Relaxed surfaces of FePd3 (Pm-3m)

Miller indices refer to the conventional cell with roughly a = 3.9 Å. A slab's termination, or an adsorbate's site, needn't be the most stable one. Unless it was free, the lattice is the bulk crystal's, which may come from another functional.

A (111) slab (4 Fe and 12 Pd atoms, net moment 17 μB), relaxed in RPBE:
16
Lattice="5.553 0 0 2.7765 4.8091 0 0 0 21.081" pbc="T T F"
Pd 4.18 2.413 7.125
Pd 6.926 2.413 7.125
Pd 5.553 4.792 7.125
Fe 0 0 7.32
Fe 5.553 3.206 9.281
Pd 1.395 0.805 9.415
Pd 4.158 0.805 9.415
Pd 2.777 3.198 9.415
Pd 5.553 1.611 11.666
Pd 4.172 4.004 11.666
Pd 6.934 4.004 11.666
Fe 2.777 1.603 11.8
Fe 0 0 13.761
Pd 2.777 0.018 13.956
Pd 1.403 2.396 13.956
Pd 4.15 2.396 13.956
